Relaxed structures from a DFT study of an O vacancy near the interface of amorphous HfO2 on amorphous InGaZnO4

They can include metastable forms and reference structures, such as a clean host or a free molecule. Learned potentials proposed many of the starting structures, and made any amorphous part.

A periodic cell (Ga40Hf80In40O319Zn40, charge +2), relaxed in HSE06:
519
Lattice="11 11 0 -11 11 0 0 0 26.3517" pbc="T T T"
O -3.099 12.355 0.043
O -4.927 8.422 0.136
O 6.046 8.383 0.111
O 7.849 12.028 0.064
Zn -4.615 16.01 0.145
In -9.278 9.313 0.249
In 1.716 9.289 0.257
O 4.434 5.617 0.43
O -5.83 11.123 0.45
O 4.333 16.71 0.424
O 5.163 11.07 0.464
O 3.433 8.223 0.633
O -7.553 8.287 0.65
Ga 0.853 4.33 0.724
Ga 0.771 15.335 0.704
In -1.505 2.14 0.882
O -0.628 5.586 0.861
O -0.602 16.646 0.948
Zn -5.751 13.044 1.019
Zn 5.228 13.01 1.008
In -1.325 13.053 1.013
O 0.179 7.949 1.127
O 0.206 18.977 1.111
O -3.274 9.915 1.438
O 7.651 9.751 1.522
Zn -4.082 7.381 1.579
O -3.821 5.369 1.68
Zn 7.011 7.605 1.672
In 4.807 9.549 1.798
In -6.149 9.574 1.798
O 0.72 10.282 1.847
O -3.816 16.406 1.78
O 1.86 5.392 1.942
In -1.301 9.474 1.883
O -10.248 10.293 1.853
In -9.125 12.04 1.941
In 1.881 12.015 1.896
O 0.668 13.78 1.905
In -1.29 20.58 1.884
O 0.801 2.867 2.009
O 1.819 16.311 1.983
Zn -3.716 11.65 2.097
Zn 7.258 11.573 2.071
Ga -2.002 5.498 2.205
In 3.658 6.576 2.191
O -7.356 13.149 2.178
O 3.618 13.149 2.183
In 3.614 17.602 2.191
O -2.272 7.449 2.292
Ga -2.007 16.514 2.283
O -2.19 18.451 2.323
O -4.43 13.415 2.425
O 6.605 13.398 2.377
Ga 0.63 17.739 2.448
Ga 0.669 6.764 2.474
O -1.768 3.645 2.624
O 9.262 11.836 2.633
O -1.755 11.885 2.739
O -1.756 14.677 2.68
O -5.664 7.742 2.768
O 5.344 7.749 2.781
O -7.791 10.438 2.809
O 3.189 10.441 2.794
Zn 2.938 3.763 2.908
Zn 2.975 14.791 2.886
Zn 6.202 15.191 2.969
O 1.997 7.837 3.095
Zn -4.777 15.188 3.08
O 1.974 18.807 3.08
O -5.133 10.819 3.381
O 5.836 10.827 3.383
O 4.484 4.888 3.471
O 4.501 15.902 3.467
O -0.552 5.924 3.602
Ga -9.359 9.599 3.566
Ga 1.631 9.615 3.575
Zn -6.743 11.928 3.692
Zn 4.227 11.924 3.698
O -0.531 16.932 3.667
In 0.089 3.843 3.796
In 0.111 14.847 3.799
O -0.715 9.263 3.931
Zn 8.154 13.44 3.859
Zn -2.786 13.452 3.928
O -0.691 20.295 3.929
O -9.779 11.609 4.093
O 1.211 11.594 4.091
O -3.357 5.981 4.526
In -1.912 7.579 4.525
In -1.875 18.608 4.543
O 1.975 4.04 4.579
In -0.808 11.333 4.627
In 10.196 11.366 4.604
O 1.999 14.974 4.566
O -3.338 17.005 4.558
In -5.234 7.187 4.743
In 5.782 7.206 4.765
Ga 6.83 10.386 4.84
O 3.676 6.855 4.944
Ga -4.168 10.373 4.857
O 3.656 17.841 4.944
O -3.733 8.64 4.975
O 7.285 8.658 4.954
O -4.218 14.309 5.038
O 6.76 14.29 5.015
O -0.805 2.633 5.19
O 8.168 11.679 5.219
O -0.801 13.636 5.197
O -2.829 11.658 5.26
O -8.935 9.429 5.412
O 2.069 9.44 5.419
O -7.252 12.7 5.376
O 3.742 12.682 5.389
In 3.613 15.849 5.547
In 3.609 4.863 5.552
Ga -3.757 4.821 5.9
Ga -3.743 15.843 5.929
Ga -8.005 8.024 6.136
Ga 2.998 8.033 6.132
In -8.974 11.611 6.083
In 2.018 11.609 6.091
Zn -5.575 13.156 6.08
Zn 5.424 13.155 6.067
O -5.377 5.625 6.301
O 5.627 5.634 6.311
O -5.037 11.084 6.328
O 5.976 11.086 6.324
O -1.095 7.484 6.46
O -0.037 10.722 6.508
O -1.093 18.503 6.485
O -0.036 21.736 6.494
O -6.253 8.471 6.714
O 4.753 8.481 6.714
Zn 0.371 8.773 6.784
Zn 0.378 19.79 6.783
Ga -0.367 3.04 6.942
Ga -0.372 14.04 6.951
Ga -3.27 11.961 7.11
Ga 7.733 11.971 7.087
O 0.062 4.754 7.427
O -2.684 4.888 7.397
O 1.812 7.424 7.372
O 0.067 15.756 7.424
O -2.673 15.892 7.424
O 1.81 18.428 7.383
Ga -6.132 10.138 7.475
Ga 4.871 10.15 7.473
O 1.001 1.914 7.587
O 3.287 4.517 7.564
Ga -1.249 6.08 7.59
O 0.993 12.908 7.598
O 3.282 15.509 7.559
Ga -1.238 17.085 7.599
Zn -5.458 6.966 7.734
Zn 5.532 6.975 7.744
O -7.876 10.697 7.693
O 3.126 10.702 7.701
O -4.526 13.244 7.706
O 6.473 13.248 7.693
O -1.809 2.16 7.762
O -1.809 13.158 7.777
Zn 1.732 5.608 8.098
O -2.548 10.579 8.081
O 8.45 10.583 8.06
Zn 1.735 16.609 8.098
In -0.614 11.372 8.447
In 10.385 11.376 8.432
O -3.829 7.287 8.702
O 7.168 7.294 8.698
O 0.583 9.522 8.84
O 0.581 20.526 8.836
In -3.206 3.454 8.927
In -3.203 14.45 8.945
O -5.256 10.409 9.036
O 5.743 10.418 9.036
Zn 2.025 2.255 9.154
Zn 2.018 13.254 9.165
Ga 4.196 4.533 9.261
O 4.499 6.432 9.271
O -0.764 6.659 9.33
In -3.453 9.194 9.283
In 7.546 9.201 9.271
Ga -8.639 9.991 9.254
Ga 2.362 9.992 9.259
Ga 4.193 15.532 9.253
O 4.496 17.429 9.26
O -0.761 17.657 9.341
Zn -5.502 12.386 9.458
Zn 5.491 12.393 9.454
O -7.069 13.683 9.539
O 3.924 13.685 9.545
O -7.378 8.899 10.002
O 3.624 8.901 10.006
O -4.899 15.481 10.007
O 6.097 15.479 9.998
O 2.384 5.401 10.107
Ga -0.114 8.317 10.071
O 2.383 16.395 10.106
Ga -0.116 19.322 10.069
O -8.856 11.466 10.269
O 2.138 11.465 10.279
O -3.83 12.954 10.302
O 7.169 12.956 10.283
O -0.919 11.898 10.405
O 10.084 11.905 10.389
Ga 3.144 18.133 10.543
O -2.005 3.961 10.607
In -4.686 6.595 10.552
In 6.318 6.601 10.552
Ga 3.145 7.136 10.551
O -1.734 9.009 10.606
O -2.008 14.958 10.629
O -1.739 20.016 10.597
Ga -1.393 5.686 10.786
Ga -1.393 16.685 10.794
O 1.355 2.749 10.94
O 1.345 13.749 10.95
O 1.381 7.902 11.073
O -4.531 8.778 11.093
O 6.469 8.783 11.087
Ga -6.104 9.835 11.104
Ga 4.898 9.842 11.106
O 1.38 18.898 11.067
O -5.98 11.661 11.296
O 5.018 11.669 11.297
In -2.674 11.685 11.397
In 8.324 11.683 11.371
Zn -10.36 11.618 11.548
Ga 1.695 4.404 11.626
O -2.841 6.431 11.616
Zn 0.636 11.612 11.564
In -7.625 12.845 11.562
In 3.368 12.844 11.574
Ga 1.689 15.406 11.629
O -2.841 17.435 11.617
Zn -4.222 14.368 11.708
Zn 6.768 14.364 11.693
O -0.014 5.204 11.901
O -6.467 6.73 11.867
O 4.538 6.736 11.877
O -0.015 16.207 11.911
O 3.486 3.92 12.135
O 3.469 14.917 12.152
In -1.147 3.25 12.472
In -2.419 8.451 12.546
In -1.141 14.252 12.492
In -2.428 19.454 12.537
O 0.287 9.964 12.588
O 0.29 20.962 12.565
O -6.778 9.41 12.784
O 4.217 9.419 12.784
Ga 4.453 5.223 12.887
O -3.07 13.182 12.919
O 7.929 13.182 12.891
Ga 4.449 16.221 12.885
Ga 1.042 8.336 12.958
O -2.884 10.517 13.042
O 8.104 10.52 13.017
Ga 1.041 19.333 12.95
O 6.173 15.534 13.149
O -0.224 1.579 13.19
O -0.231 12.573 13.206
O -4.823 15.535 13.165
O -0.618 7.486 13.343
O -8.355 12.032 13.32
O 2.638 12.031 13.333
O -0.623 18.492 13.345
O 1.996 17.708 13.446
O 2.002 6.716 13.451
Zn -5.477 8.266 13.485
Zn 5.511 8.26 13.477
O 1.174 3.929 13.586
O 1.148 14.922 13.601
Zn -3.253 5.806 13.702
Zn -3.254 16.814 13.721
O -3.773 7.646 13.836
O 7.219 7.648 13.829
Zn 10.266 10.736 13.942
O -1.612 4.619 13.988
Zn -0.738 10.736 13.969
O -1.624 15.623 14.005
Hf 0.224 5.736 14.117
Zn -7.735 10.334 14.138
Hf 0.22 16.741 14.125
Zn 3.266 10.332 14.15
Hf 1.432 2.133 14.454
Hf 1.422 13.129 14.471
Hf 7.433 11.993 14.629
O 4.246 5.522 14.713
Hf -3.561 11.994 14.659
O 4.249 16.525 14.711
O 1.843 19.866 14.737
O 1.839 8.867 14.755
O -5.33 13.275 15.097
O 5.666 13.283 15.084
Hf 2.982 7.148 15.262
O -6.284 8.213 15.321
O 4.706 8.219 15.315
Hf 2.985 18.151 15.254
O -2.024 10.917 15.43
O 8.971 10.908 15.394
Hf -5.336 15.255 15.4
Hf 5.668 15.26 15.401
O -10.332 11.326 15.517
O 0.659 11.327 15.549
O -3.654 5.214 15.662
O -4.903 10.85 15.734
O 6.092 10.857 15.717
O 8.453 13.377 15.716
O -3.668 16.226 15.694
O 1.645 5.675 15.824
O -2.552 13.377 15.769
O -8.117 13.621 15.842
O 1.642 16.683 15.822
O 0.117 2.803 15.937
O -0.796 6.034 15.902
O 2.875 13.624 15.852
O -0.797 17.035 15.915
O 0.111 13.797 15.958
O -7.642 10.741 16.052
O 3.364 10.741 16.064
Hf -1.818 4.295 16.183
Hf -1.818 15.3 16.202
Hf -6.478 12.271 16.526
Hf 4.528 12.281 16.519
Hf -0.986 1.175 16.572
Hf -0.987 12.178 16.622
Hf -9.682 9.742 16.695
Hf 1.314 9.739 16.711
Hf -5.165 9.051 16.765
Hf 5.819 9.068 16.756
O -3.478 8.089 16.949
O 7.508 8.109 16.907
O 2.4 7.863 17.14
O -0.195 8.28 17.147
O 2.41 18.868 17.127
O -0.186 19.276 17.131
O -5.618 15.306 17.34
O 5.404 15.306 17.343
Hf 0.594 6.42 17.432
Hf 0.605 17.423 17.436
Hf 1.76 3.36 17.464
Hf 1.755 14.356 17.479
O -0.119 4.357 17.641
O -0.13 15.349 17.659
O 10.462 10.616 17.832
O -5.901 7.426 17.914
O 5.088 7.43 17.902
O -0.55 10.62 17.872
O -2.688 4.649 17.953
O 5.853 12.482 18.041
O -2.698 15.639 17.972
O -5.157 12.482 18.055
Hf -4.274 17.126 18.134
Hf -1.962 19.785 18.104
Hf -4.251 6.128 18.164
Hf -1.951 8.786 18.151
O -1.664 2.007 18.297
O -8.751 10.27 18.343
O -7.534 13.287 18.257
O 3.483 13.297 18.258
O 2.249 10.263 18.357
O -1.644 13.004 18.383
O 2.101 5.154 18.544
O -5.897 9.935 18.518
O 5.095 9.937 18.524
O 2.103 16.153 18.543
O -3.041 10.43 18.613
O 7.967 10.429 18.581
O 1.027 1.992 18.652
O 1.054 12.972 18.662
Hf -7.454 8.509 18.997
Hf 3.54 8.51 18.999
Hf -5.789 14.233 19.142
Hf 5.228 14.227 19.147
O -2.88 18.204 19.149
O -2.867 7.205 19.208
Hf -1.173 3.805 19.292
O -0.403 6.131 19.326
Hf -1.204 14.839 19.323
O -0.407 17.11 19.325
Hf 9.646 11.455 19.634
O -5.164 5.313 19.706
O 1.667 7.779 19.697
Hf -4.713 11.258 19.749
Hf 6.308 11.262 19.742
Hf -1.38 11.438 19.688
Hf -8.464 11.851 19.662
Hf 2.582 11.857 19.656
O -5.182 16.324 19.693
O 1.671 18.764 19.665
O -1.019 8.957 19.999
O -1.023 19.868 19.972
O -4.173 13.536 20.175
O 6.843 13.511 20.172
Hf 1.391 5.766 20.361
O -6.464 12.272 20.374
O 4.565 12.278 20.369
Hf 1.387 16.764 20.362
O -2.379 4.791 20.523
O -8.014 9.924 20.598
O 2.967 9.936 20.62
O -10.512 11.169 20.596
O -2.393 15.823 20.564
O 0.42 4.042 20.73
O -6.74 7.609 20.655
O 4.261 7.613 20.65
O 0.468 11.221 20.65
O 0.439 15.013 20.697
O -1.325 2.23 20.759
O -6.85 14.836 20.769
O 4.182 14.829 20.794
Hf -1.734 6.69 20.905
O 8.106 11.169 20.937
O -1.42 13.286 20.914
Hf -1.728 17.777 20.854
Hf 0.805 9.132 21.029
O -2.927 11.188 20.973
Hf 0.805 20.122 20.998
O 5.974 9.936 21.448
O -8.751 12.99 21.384
O 2.299 12.992 21.366
O -5.024 9.915 21.453
Hf 4.702 5.723 21.557
Hf 4.686 16.724 21.581
Hf -3.44 3.537 21.736
O 0.204 18.048 21.736
O 0.174 7.031 21.756
Hf 0.408 13.213 21.817
Hf -3.427 14.505 21.75
O -3.143 18.833 21.828
Hf 0.362 2.25 21.872
O -3.081 7.812 21.882
O 2.567 5.932 21.973
O 2.564 16.938 21.97
Hf -6.813 9.214 22.228
Hf 4.178 9.23 22.227
O -4.488 5.185 22.291
Hf -6.892 13.314 22.283
Hf 4.135 13.336 22.314
O -4.451 16.178 22.278
Hf -3.117 9.759 22.405
Hf 7.879 9.77 22.389
O 2.074 8.685 22.605
O -0.946 9.557 22.592
O 2.077 19.735 22.59
O -0.961 20.544 22.567
O -2.045 5.593 22.846
O 4.015 11.236 22.844
O -4.856 13.351 22.804
O -1.931 16.758 22.786
O -7.013 11.221 22.851
O 6.172 13.416 22.883
O -5.909 7.366 23.076
O 5.089 7.38 23.066
O 4.171 4.273 23.17
O 4.144 15.274 23.217
O -2.273 2.868 23.258
Hf 1.544 6.948 23.424
Hf 1.584 18.011 23.412
O 0.596 0.812 23.453
O 0.402 3.383 23.535
O 0.56 11.845 23.45
O 0.394 14.409 23.468
Hf -3.702 17.689 23.527
Hf -3.747 6.684 23.555
O -2.538 14.172 23.663
O 8.488 11.095 24.026
O -3.773 8.727 24.128
O 7.289 8.703 24.132
O -2.522 11.081 24.055
Hf -1.14 15.593 24.217
O 3.207 13.12 24.309
O -7.684 13.152 24.341
Hf -1.323 4.41 24.354
Hf -0.614 10.398 24.373
Hf 10.394 10.404 24.356
O -7.041 9.235 24.487
O 3.977 9.261 24.479
O 0.117 6.005 24.58
O -4.916 11.255 24.554
O 6.102 11.282 24.566
Hf -3.892 12.95 24.606
Hf 7.324 12.95 24.551
O 0.198 17.093 24.633
O 2.985 6.286 24.698
O 2.978 17.341 24.673
O -5.093 5.848 24.911
O 0.627 8.623 24.896
Hf -6.936 11.197 24.867
Hf 4.101 11.241 24.861
O -5.062 16.892 24.862
O 0.605 19.664 24.897
Hf 1.165 2.046 25.012
Hf 1.146 13.065 24.986
Hf 3.912 4.33 25.098
O -2.478 6.314 25.228
Hf 4.6 7.441 25.247
Hf 3.925 15.346 25.166
O -2.399 17.115 25.231
Hf -6.407 7.406 25.312
O -2.792 3.566 25.595
O -5.303 14.158 25.727
Hf -0.832 7.251 25.841
Hf -3.704 9.985 25.761
Hf 7.258 10.004 25.782
O 5.494 14.081 25.755
O -0.244 0.795 25.912
O -0.284 3.314 25.946
O -1.696 9.214 25.855
O -0.203 11.815 25.933
O -0.525 14.413 25.893
O 2.105 14.73 25.932
Hf -0.851 18.301 25.882
O -1.719 20.212 25.891
O 2.212 3.692 25.977
O -8.656 11.37 26.092
O 2.356 11.353 26.104
Zn -4.222 4.726 26.25
